Relaxed surfaces of CAlMn3 (Pnma)

Miller indices refer to the conventional cell with roughly a = 7.0 Å, b = 2.9 Å, c = 11.8 Å. A slab's termination, or an adsorbate's site, needn't be the most stable one. Unless it was free, the lattice is the bulk crystal's, which may come from another functional.

A (102) slab (8 Al, 8 C and 24 Mn atoms, net moment 62 μB), relaxed in RPBE:
40
Lattice="2.913 0 0 0 18.1629 0 0 0 22.5558" pbc="T T F"
Al 0.728 16.331 7.108
Mn 0.728 4.59 7.566
Al 0.728 1.945 7.806
Mn 2.185 11.913 7.852
C 0.728 13.216 7.968
Mn 2.185 6.887 8.179
Mn 2.185 18.096 8.192
Mn 2.185 14.485 8.276
Mn 0.728 9.522 8.419
C 2.185 5.076 8.832
C 0.728 7.623 9.217
Mn 2.185 3.252 9.502
Mn 0.728 16.451 9.73
Mn 0.728 12.897 9.996
Mn 0.728 5.679 10.09
C 2.185 17.716 10.114
Al 2.185 10.812 10.23
Mn 2.185 8.23 10.399
Mn 0.728 0.868 10.453
Al 2.185 14.752 10.984
Al 0.728 3.411 11.572
Mn 2.185 17.295 12.103
Mn 0.728 9.933 12.157
Al 0.728 7.351 12.326
C 0.728 0.447 12.442
Mn 2.185 12.484 12.466
Mn 2.185 5.266 12.559
Mn 2.185 1.712 12.826
Mn 0.728 14.911 13.054
C 2.185 10.54 13.339
C 0.728 13.087 13.724
Mn 2.185 8.641 14.137
Mn 0.728 3.678 14.28
Mn 0.728 0.066 14.363
Mn 0.728 11.275 14.377
C 2.185 4.947 14.588
Mn 0.728 6.25 14.704
Al 2.185 16.218 14.75
Mn 2.185 13.573 14.989
Al 2.185 1.831 15.447

A (102) slab with H added as an adsorbate (16 Al, 16 C, 1 H and 48 Mn atoms, net moment 122.5 μB), relaxed in RPBE with the first 42 atoms held:
81
Lattice="5.8261 0 0 0 18.1629 0 0 0 22.5558" pbc="T T F"
Al 0.728 16.331 5.858
Al 3.641 16.331 5.858
Mn 0.728 4.59 6.316
Mn 3.641 4.59 6.316
Al 0.728 1.945 6.556
Al 3.641 1.945 6.556
Mn 2.185 11.913 6.602
Mn 5.098 11.913 6.602
C 0.728 13.216 6.718
C 3.641 13.216 6.718
Mn 2.185 6.887 6.929
Mn 5.098 6.887 6.929
Mn 2.185 18.096 6.942
Mn 5.098 18.096 6.942
Mn 2.185 14.485 7.026
Mn 5.098 14.485 7.026
Mn 0.728 9.522 7.169
Mn 3.641 9.522 7.169
C 2.185 5.076 7.582
C 5.098 5.076 7.582
C 0.728 7.623 7.967
C 3.641 7.623 7.967
Mn 2.185 3.252 8.252
Mn 5.098 3.252 8.252
Mn 0.728 16.451 8.48
Mn 3.641 16.451 8.48
Mn 0.728 12.897 8.746
Mn 3.641 12.897 8.746
Mn 0.728 5.679 8.84
Mn 3.641 5.679 8.84
C 2.185 17.716 8.864
C 5.098 17.716 8.864
Al 2.185 10.812 8.98
Al 5.098 10.812 8.98
Mn 2.185 8.23 9.149
Mn 5.098 8.23 9.149
Mn 0.728 0.868 9.203
Mn 3.641 0.868 9.203
Al 2.185 14.752 9.734
Al 5.098 14.752 9.734
Al 0.728 3.411 10.322
Al 3.641 3.411 10.322
Mn 0.728 9.924 10.907
Mn 3.641 9.917 10.923
Mn 2.185 17.298 10.855
Mn 5.098 17.298 10.855
Al 0.728 7.338 11.033
Al 3.641 7.36 11.093
C 0.728 0.451 11.193
C 3.641 0.451 11.194
Mn 2.188 12.471 11.22
Mn 5.095 12.471 11.22
Mn 2.186 5.27 11.31
Mn 5.097 5.27 11.31
Mn 2.184 1.715 11.58
Mn 5.098 1.715 11.58
Mn 0.728 14.895 11.803
Mn 3.641 14.899 11.805
C 2.185 10.516 12.102
C 5.097 10.516 12.102
C 0.728 13.064 12.475
C 3.641 13.068 12.483
Mn 2.131 8.616 12.886
Mn 5.152 8.616 12.886
Mn 0.728 3.693 13.047
Mn 3.641 3.701 13.038
Mn 0.728 0.071 13.117
Mn 3.641 0.07 13.116
Mn 0.728 11.259 13.125
Mn 3.641 11.25 13.138
C 2.179 4.981 13.345
C 5.104 4.981 13.345
Mn 0.728 6.263 13.377
Mn 3.641 6.267 13.476
Al 2.184 16.216 13.49
Al 5.099 16.216 13.49
Mn 2.183 13.566 13.735
Mn 5.1 13.566 13.735
H 0.728 7.947 13.961
Al 2.188 1.845 14.197
Al 5.095 1.845 14.197

A (102) slab with H added as an adsorbate (16 Al, 16 C, 1 H and 48 Mn atoms, net moment 123.7 μB), relaxed in RPBE with the first 42 atoms held:
81
Lattice="5.8261 0 0 0 18.1629 0 0 0 22.5558" pbc="T T F"
Al 0.728 16.331 5.858
Al 3.641 16.331 5.858
Mn 0.728 4.59 6.316
Mn 3.641 4.59 6.316
Al 0.728 1.945 6.556
Al 3.641 1.945 6.556
Mn 2.185 11.913 6.602
Mn 5.098 11.913 6.602
C 0.728 13.216 6.718
C 3.641 13.216 6.718
Mn 2.185 6.887 6.929
Mn 5.098 6.887 6.929
Mn 2.185 18.096 6.942
Mn 5.098 18.096 6.942
Mn 2.185 14.485 7.026
Mn 5.098 14.485 7.026
Mn 0.728 9.522 7.169
Mn 3.641 9.522 7.169
C 2.185 5.076 7.582
C 5.098 5.076 7.582
C 0.728 7.623 7.967
C 3.641 7.623 7.967
Mn 2.185 3.252 8.252
Mn 5.098 3.252 8.252
Mn 0.728 16.451 8.48
Mn 3.641 16.451 8.48
Mn 0.728 12.897 8.746
Mn 3.641 12.897 8.746
Mn 0.728 5.679 8.84
Mn 3.641 5.679 8.84
C 2.185 17.716 8.864
C 5.098 17.716 8.864
Al 2.185 10.812 8.98
Al 5.098 10.812 8.98
Mn 2.185 8.23 9.149
Mn 5.098 8.23 9.149
Mn 0.728 0.868 9.203
Mn 3.641 0.868 9.203
Al 2.185 14.752 9.734
Al 5.098 14.752 9.734
Al 0.728 3.411 10.322
Al 3.641 3.411 10.322
Mn 0.708 9.934 10.915
Mn 3.661 9.934 10.915
Mn 2.185 17.295 10.852
Mn 5.098 17.293 10.854
Al 0.723 7.35 11.078
Al 3.647 7.35 11.078
C 0.728 0.447 11.191
C 3.641 0.447 11.191
Mn 2.185 12.486 11.194
Mn 5.098 12.46 11.24
Mn 2.185 5.269 11.311
Mn 5.098 5.262 11.313
Mn 2.185 1.712 11.576
Mn 5.098 1.71 11.576
Mn 0.736 14.926 11.815
Mn 3.634 14.926 11.815
C 2.185 10.527 12.04
C 5.098 10.533 12.121
C 0.719 13.086 12.452
C 3.651 13.086 12.452
Mn 2.185 8.631 12.87
Mn 5.098 8.638 12.916
Mn 0.729 3.678 13.032
Mn 3.641 3.678 13.032
Mn 0.728 0.068 13.112
Mn 3.642 0.068 13.112
Mn 0.766 11.263 13.14
Mn 3.603 11.263 13.14
C 2.185 4.949 13.341
C 5.098 4.946 13.342
Mn 0.727 6.25 13.458
Mn 3.642 6.25 13.458
Al 2.185 16.222 13.518
Al 5.098 16.23 13.512
Mn 2.185 13.56 13.684
Mn 5.098 13.578 13.735
Al 2.185 1.832 14.198
Al 5.098 1.832 14.196
H 2.185 11.81 14.286

A (102) slab with H added as an adsorbate (16 Al, 16 C, 1 H and 48 Mn atoms, net moment 123.2 μB), relaxed in RPBE with the first 42 atoms held:
81
Lattice="5.8261 0 0 0 18.1629 0 0 0 22.5558" pbc="T T F"
Al 0.728 16.331 5.858
Al 3.641 16.331 5.858
Mn 0.728 4.59 6.316
Mn 3.641 4.59 6.316
Al 0.728 1.945 6.556
Al 3.641 1.945 6.556
Mn 2.185 11.913 6.602
Mn 5.098 11.913 6.602
C 0.728 13.216 6.718
C 3.641 13.216 6.718
Mn 2.185 6.887 6.929
Mn 5.098 6.887 6.929
Mn 2.185 18.096 6.942
Mn 5.098 18.096 6.942
Mn 2.185 14.485 7.026
Mn 5.098 14.485 7.026
Mn 0.728 9.522 7.169
Mn 3.641 9.522 7.169
C 2.185 5.076 7.582
C 5.098 5.076 7.582
C 0.728 7.623 7.967
C 3.641 7.623 7.967
Mn 2.185 3.252 8.252
Mn 5.098 3.252 8.252
Mn 0.728 16.451 8.48
Mn 3.641 16.451 8.48
Mn 0.728 12.897 8.746
Mn 3.641 12.897 8.746
Mn 0.728 5.679 8.84
Mn 3.641 5.679 8.84
C 2.185 17.716 8.864
C 5.098 17.716 8.864
Al 2.185 10.812 8.98
Al 5.098 10.812 8.98
Mn 2.185 8.23 9.149
Mn 5.098 8.23 9.149
Mn 0.728 0.868 9.203
Mn 3.641 0.868 9.203
Al 2.185 14.752 9.734
Al 5.098 14.752 9.734
Al 0.728 3.411 10.322
Al 3.641 3.411 10.322
Mn 0.734 9.924 10.914
Mn 3.635 9.924 10.914
Mn 2.184 17.295 10.855
Mn 5.098 17.296 10.853
Al 0.725 7.347 11.072
Al 3.644 7.346 11.071
C 0.727 0.447 11.192
C 3.642 0.447 11.192
Mn 2.184 12.477 11.216
Mn 5.098 12.476 11.219
Mn 2.184 5.261 11.296
Mn 5.097 5.28 11.341
Mn 2.184 1.713 11.573
Mn 5.097 1.712 11.581
Mn 0.73 14.903 11.804
Mn 3.64 14.902 11.804
C 2.184 10.518 12.104
C 5.098 10.538 12.088
C 0.727 13.076 12.476
C 3.642 13.076 12.476
Mn 2.186 8.619 12.868
Mn 5.098 8.637 12.878
Mn 0.701 3.681 13.033
Mn 3.667 3.682 13.032
Mn 0.731 0.066 13.113
Mn 3.638 0.066 13.113
Mn 0.728 11.264 13.133
Mn 3.64 11.264 13.133
C 2.183 4.894 13.314
C 5.097 4.984 13.358
Mn 0.785 6.247 13.46
Mn 3.584 6.248 13.462
Al 2.185 16.214 13.496
Al 5.098 16.217 13.492
Mn 2.184 13.564 13.739
Mn 5.097 13.57 13.736
H 2.183 7.309 14.118
Al 2.185 1.839 14.194
Al 5.097 1.824 14.206

A (102) slab (16 Al, 16 C and 48 Mn atoms, net moment 123.8 μB), relaxed in RPBE with the first 42 atoms held:
80
Lattice="5.8261 0 0 0 18.1629 0 0 0 22.5558" pbc="T T F"
Al 0.728 16.331 5.858
Al 3.641 16.331 5.858
Mn 0.728 4.59 6.316
Mn 3.641 4.59 6.316
Al 0.728 1.945 6.556
Al 3.641 1.945 6.556
Mn 2.185 11.913 6.602
Mn 5.098 11.913 6.602
C 0.728 13.216 6.718
C 3.641 13.216 6.718
Mn 2.185 6.887 6.929
Mn 5.098 6.887 6.929
Mn 2.185 18.096 6.942
Mn 5.098 18.096 6.942
Mn 2.185 14.485 7.026
Mn 5.098 14.485 7.026
Mn 0.728 9.522 7.169
Mn 3.641 9.522 7.169
C 2.185 5.076 7.582
C 5.098 5.076 7.582
C 0.728 7.623 7.967
C 3.641 7.623 7.967
Mn 2.185 3.252 8.252
Mn 5.098 3.252 8.252
Mn 0.728 16.451 8.48
Mn 3.641 16.451 8.48
Mn 0.728 12.897 8.746
Mn 3.641 12.897 8.746
Mn 0.728 5.679 8.84
Mn 3.641 5.679 8.84
C 2.185 17.716 8.864
C 5.098 17.716 8.864
Al 2.185 10.812 8.98
Al 5.098 10.812 8.98
Mn 2.185 8.23 9.149
Mn 5.098 8.23 9.149
Mn 0.728 0.868 9.203
Mn 3.641 0.868 9.203
Al 2.185 14.752 9.734
Al 5.098 14.752 9.734
Al 0.728 3.411 10.322
Al 3.641 3.411 10.322
Mn 0.729 9.933 10.908
Mn 3.641 9.933 10.908
Mn 2.185 17.295 10.853
Mn 5.098 17.295 10.853
Al 0.73 7.35 11.079
Al 3.639 7.35 11.079
C 0.728 0.447 11.191
C 3.641 0.447 11.191
Mn 2.185 12.482 11.217
Mn 5.098 12.485 11.217
Mn 2.185 5.264 11.311
Mn 5.098 5.267 11.312
Mn 2.185 1.711 11.577
Mn 5.098 1.711 11.577
Mn 0.729 14.91 11.804
Mn 3.641 14.909 11.804
C 2.185 10.541 12.09
C 5.098 10.54 12.088
C 0.728 13.085 12.474
C 3.642 13.085 12.474
Mn 2.185 8.643 12.898
Mn 5.098 8.641 12.883
Mn 0.727 3.677 13.032
Mn 3.642 3.677 13.031
Mn 0.728 0.066 13.113
Mn 3.641 0.066 13.113
Mn 0.727 11.272 13.127
Mn 3.643 11.272 13.127
C 2.185 4.946 13.34
C 5.098 4.946 13.343
Mn 0.729 6.248 13.459
Mn 3.64 6.248 13.459
Al 2.185 16.218 13.497
Al 5.098 16.218 13.497
Mn 2.185 13.569 13.74
Mn 5.098 13.569 13.742
Al 2.185 1.832 14.198
Al 5.098 1.829 14.199
